Relaxed structures: Fm-3m K2SiF6(110) on I-42d CuInS2(110)

2 cells of K2SiF6(110) on 2 of CuInS2(110), with [001] along [1-10]; the film is strained by −0.7% and −1.7% in the plane and +1.3% along its normal. The learned potential PET-MAD placed the film on the substrate, for up to three pairs of terminations. DFT then relaxed up to 6 Å on each side of the interface, with the rest of the substrate held and the rest of the film rigid, and the same atoms of each slab alone.

The interface (24 Cu, 84 F, 24 In, 28 K, 48 S and 14 Si atoms), relaxed in r2SCAN+rVV10:
222
Lattice="4.4591 6.3681 0 -9.0945 6.3681 0 0 0 57.6" pbc="T T F"
S 1.046 3.769 7.225
S -1.272 10.137 7.225
S -1.075 0.843 7.349
S -3.393 7.211 7.349
Cu -0.854 2.984 8.025
In -5.427 5.997 7.957
In 1.35 5.997 7.957
Cu -3.172 9.352 8.025
Cu -4.719 3.312 9.207
Cu 2.058 3.312 9.207
S -2.435 3.916 9.294
S -4.753 10.284 9.294
In -9.027 6.399 9.374
In -2.251 6.399 9.374
S -6.765 7.344 9.514
S 0.012 7.344 9.514
S -5.639 4.064 11.2
S 1.138 4.064 11.2
In -1.183 3.179 11.309
Cu -5.688 6.367 11.309
Cu 1.089 6.367 11.309
In -3.501 9.547 11.309
S -3.504 7.072 11.434
S 3.273 7.072 11.434
S -6.908 7.072 13.146
S -0.131 7.072 13.146
Cu 0 0 13.258
In -4.547 3.184 13.258
In 2.229 3.184 13.258
Cu -2.318 6.368 13.258
S -2.231 4.072 13.371
S -4.549 10.441 13.371
S -1.072 0.888 15.089
S -3.39 7.256 15.089
Cu -1.159 3.184 15.202
In -5.706 6.368 15.202
In 1.071 6.368 15.202
Cu -3.477 9.552 15.202
S 1.028 3.888 15.315
S -1.29 10.256 15.315
S -2.36 3.888 17.033
S -4.678 10.256 17.033
In 0 0 17.145
Cu -4.547 3.184 17.145
Cu 2.23 3.184 17.145
In -2.318 6.368 17.145
S -6.778 7.256 17.258
S -0.001 7.257 17.258
S -5.619 4.072 18.976
S 1.157 4.073 18.976
In -1.159 3.184 19.089
Cu -5.706 6.368 19.089
Cu 1.071 6.368 19.089
In -3.477 9.552 19.089
S -3.519 7.072 19.202
S 3.257 7.072 19.202
S -6.908 7.072 20.92
S -0.131 7.072 20.92
Cu 0 0 21.032
In -4.547 3.184 21.032
In 2.23 3.184 21.032
Cu -2.318 6.368 21.032
S -2.231 4.072 21.145
S -4.549 10.441 21.145
S -1.072 0.888 22.863
S -3.39 7.256 22.863
Cu -1.159 3.184 22.976
In -5.706 6.368 22.976
In 1.071 6.368 22.976
Cu -3.477 9.552 22.976
S 1.028 3.888 23.089
S -1.29 10.256 23.089
S -2.334 3.886 24.817
S -4.69 10.249 24.791
Cu -4.518 3.17 24.918
Cu 2.209 3.215 24.95
In -2.344 6.366 24.931
In -4.63 12.725 24.905
S -0.014 7.239 25.044
S -6.789 7.282 25.028
S -5.675 4.171 26.644
S 1.232 4.126 26.833
In -3.472 9.55 26.847
In -1.05 3.222 26.862
S 3.188 7.116 26.904
Cu 0.981 6.44 27.005
Cu -5.823 6.461 26.966
S -3.587 7.077 26.972
Cu -8.822 6.233 28.194
In 0.14 9.216 28.158
Cu -2.068 6.186 28.345
In -6.631 9.267 28.624
S -2.289 4.013 28.852
S -6.877 6.912 28.921
S -0.099 6.993 28.92
S -4.511 10.472 28.882
F 2.121 3.268 30.857
F 0.115 4.619 30.965
F -2.468 6.414 30.963
F -4.446 7.837 31.006
F 0.195 2.528 32.117
Si 1.114 3.941 32.103
K -2.242 3.968 32.125
F 2.096 5.309 32.13
K -6.769 7.096 32.133
Si -3.439 7.118 32.127
K -0.076 7.073 32.125
K -4.542 10.262 32.143
F -4.415 5.73 32.187
F -2.447 8.496 32.174
F 2.152 3.224 33.25
F -2.442 6.415 33.343
F 0.168 4.584 33.361
F -4.391 7.8 33.384
F 2.079 8.009 33.715
F 0.123 9.377 33.72
F -2.475 11.192 33.739
F -4.43 12.562 33.732
K 0.048 2.344 34.939
F -2.386 3.707 34.928
K -4.502 5.534 34.945
K 2.243 5.486 34.939
F -6.944 6.896 34.943
F 0.134 7.305 34.927
K -2.306 8.664 34.942
Si 1.103 8.691 34.925
F -4.425 10.496 34.945
Si -3.453 11.879 34.944
F 2.087 8.002 36.121
F 0.122 9.376 36.125
F -2.473 11.193 36.143
F -4.436 12.569 36.138
F 2.113 3.23 36.585
F 0.172 4.604 36.587
F -2.435 6.414 36.585
F -4.375 7.788 36.587
F 0.176 2.524 37.794
K -2.249 3.905 37.792
Si 1.144 3.917 37.794
F 2.111 5.31 37.792
F -4.371 5.708 37.794
K -6.796 7.089 37.792
Si -3.403 7.101 37.794
K -0.009 7.111 37.794
F -2.436 8.494 37.792
K -4.557 10.295 37.794
F 2.116 3.231 38.999
F 0.176 4.603 39.004
F -2.431 6.415 38.999
F -4.371 7.787 39.004
F 2.069 8.006 39.415
F 0.128 9.38 39.417
F -2.479 11.19 39.415
F -4.419 12.564 39.417
K 0.035 2.334 40.624
F -2.392 3.718 40.622
K -4.513 5.519 40.624
K 2.254 5.497 40.622
F -6.939 6.902 40.622
F 0.132 7.3 40.624
K -2.293 8.681 40.622
Si 1.1 8.693 40.623
F -4.415 10.484 40.624
Si -3.447 11.877 40.623
F 2.072 8.007 41.829
F 0.132 9.379 41.833
F -2.476 11.191 41.829
F -4.415 12.563 41.833
F 2.113 3.23 42.245
F 0.172 4.604 42.247
F -2.435 6.414 42.245
F -4.375 7.788 42.247
F 0.176 2.524 43.454
K -2.249 3.905 43.452
Si 1.144 3.917 43.453
F 2.111 5.31 43.452
F -4.371 5.708 43.454
K -6.796 7.089 43.452
Si -3.403 7.101 43.453
K -0.009 7.111 43.454
F -2.436 8.494 43.452
K -4.557 10.295 43.454
F 2.116 3.231 44.659
F 0.176 4.603 44.663
F -2.431 6.415 44.659
F -4.371 7.787 44.663
F 2.078 8.004 45.16
F 0.115 9.384 45.163
F -2.469 11.188 45.16
F -4.432 12.568 45.163
K 0.053 2.359 46.327
K -4.494 5.543 46.327
K 2.233 5.472 46.325
K -2.314 8.656 46.325
F -2.388 3.709 46.353
F -6.936 6.893 46.353
F 0.127 7.311 46.356
Si 1.099 8.694 46.353
F -4.42 10.495 46.356
Si -3.448 11.879 46.353
F 2.075 8.011 47.564
F 0.128 9.379 47.569
F -2.473 11.195 47.564
F -4.419 12.563 47.569
F 2.113 3.233 47.964
F 0.168 4.6 47.965
F -2.434 6.417 47.964
F -4.38 7.784 47.965
K -2.203 3.976 49.135
K -0.057 7.04 49.127
K -6.751 7.16 49.135
K -4.604 10.224 49.127
F 0.166 2.529 49.161
Si 1.142 3.918 49.209
F 2.118 5.307 49.153
F -4.381 5.713 49.161
Si -3.405 7.102 49.209
F -2.429 8.491 49.153
F 2.146 3.217 50.346
F 0.142 4.623 50.347
F -2.402 6.401 50.346
F -4.405 7.807 50.347

The strained slab of Fm-3m K2SiF6(110) alone (84 F, 28 K and 14 Si atoms), relaxed in r2SCAN+rVV10:
126
Lattice="4.4591 6.3681 0 -9.0945 6.3681 0 0 0 33.6" pbc="T T F"
F 2.149 3.217 7.102
F 0.144 4.623 7.102
F -2.399 6.402 7.103
F -4.404 7.806 7.103
Si 1.146 3.919 8.237
Si -3.402 7.103 8.238
F 0.171 2.53 8.294
K -2.197 3.984 8.299
F 2.12 5.308 8.3
F -4.375 5.714 8.293
K -0.059 7.037 8.304
K -6.745 7.168 8.299
F -2.428 8.492 8.299
K -4.606 10.22 8.304
F 2.12 3.233 9.485
F 0.169 4.601 9.484
F -2.427 6.416 9.485
F -4.38 7.785 9.485
F 2.079 8.011 9.87
F 0.126 9.38 9.87
F -2.468 11.195 9.87
F -4.421 12.564 9.871
K 0.055 2.359 11.096
F -2.386 3.711 11.082
K -4.493 5.543 11.096
K 2.238 5.477 11.095
F -6.933 6.895 11.082
F 0.131 7.311 11.081
K -2.31 8.661 11.095
Si 1.103 8.695 11.081
F -4.416 10.494 11.081
Si -3.445 11.878 11.082
F 2.084 8.006 12.278
F 0.12 9.383 12.277
F -2.463 11.19 12.278
F -4.427 12.567 12.278
F 2.117 3.232 12.761
F 0.176 4.606 12.764
F -2.43 6.416 12.761
F -4.371 7.79 12.764
F 0.181 2.526 13.971
K -2.245 3.906 13.969
Si 1.148 3.919 13.97
F 2.116 5.312 13.969
F -4.367 5.71 13.971
K -6.792 7.091 13.969
Si -3.399 7.103 13.97
K -0.005 7.112 13.97
F -2.432 8.496 13.969
K -4.552 10.296 13.97
F 2.12 3.232 15.175
F 0.18 4.605 15.18
F -2.427 6.416 15.175
F -4.367 7.788 15.18
F 2.073 8.008 15.591
F 0.132 9.382 15.594
F -2.474 11.192 15.591
F -4.415 12.566 15.594
K 0.039 2.336 16.8
F -2.388 3.72 16.799
K -4.508 5.52 16.8
K 2.258 5.499 16.799
F -6.935 6.904 16.799
F 0.137 7.302 16.801
K -2.289 8.683 16.799
Si 1.104 8.695 16.8
F -4.411 10.486 16.801
Si -3.443 11.879 16.8
F 2.076 8.009 18.005
F 0.136 9.381 18.01
F -2.471 11.193 18.005
F -4.411 12.565 18.01
F 2.117 3.232 18.421
F 0.176 4.606 18.424
F -2.43 6.416 18.421
F -4.371 7.79 18.424
F 0.181 2.526 19.631
K -2.245 3.906 19.629
Si 1.148 3.919 19.63
F 2.116 5.312 19.628
F -4.367 5.71 19.631
K -6.792 7.091 19.629
Si -3.399 7.103 19.63
K -0.005 7.112 19.63
F -2.432 8.496 19.628
K -4.552 10.296 19.63
F 2.12 3.232 20.835
F 0.18 4.605 20.84
F -2.427 6.416 20.835
F -4.367 7.788 20.84
F 2.082 8.006 21.337
F 0.12 9.386 21.339
F -2.465 11.19 21.337
F -4.428 12.57 21.339
K 0.057 2.361 22.503
F -2.384 3.711 22.529
K -4.49 5.545 22.503
K 2.237 5.474 22.502
F -6.931 6.895 22.529
F 0.132 7.312 22.533
K -2.31 8.658 22.502
Si 1.104 8.696 22.529
F -4.416 10.496 22.533
Si -3.444 11.88 22.529
F 2.079 8.012 23.741
F 0.132 9.38 23.745
F -2.468 11.196 23.741
F -4.415 12.564 23.745
F 2.118 3.235 24.14
F 0.172 4.602 24.142
F -2.43 6.419 24.14
F -4.375 7.786 24.142
F 0.171 2.531 25.337
K -2.199 3.978 25.311
F 2.123 5.309 25.33
F -4.376 5.715 25.337
K -0.053 7.042 25.304
K -6.746 7.162 25.311
F -2.425 8.493 25.33
K -4.6 10.226 25.304
Si 1.147 3.92 25.386
Si -3.401 7.104 25.386
F 2.15 3.219 26.523
F 0.146 4.625 26.524
F -2.397 6.403 26.523
F -4.401 7.809 26.524
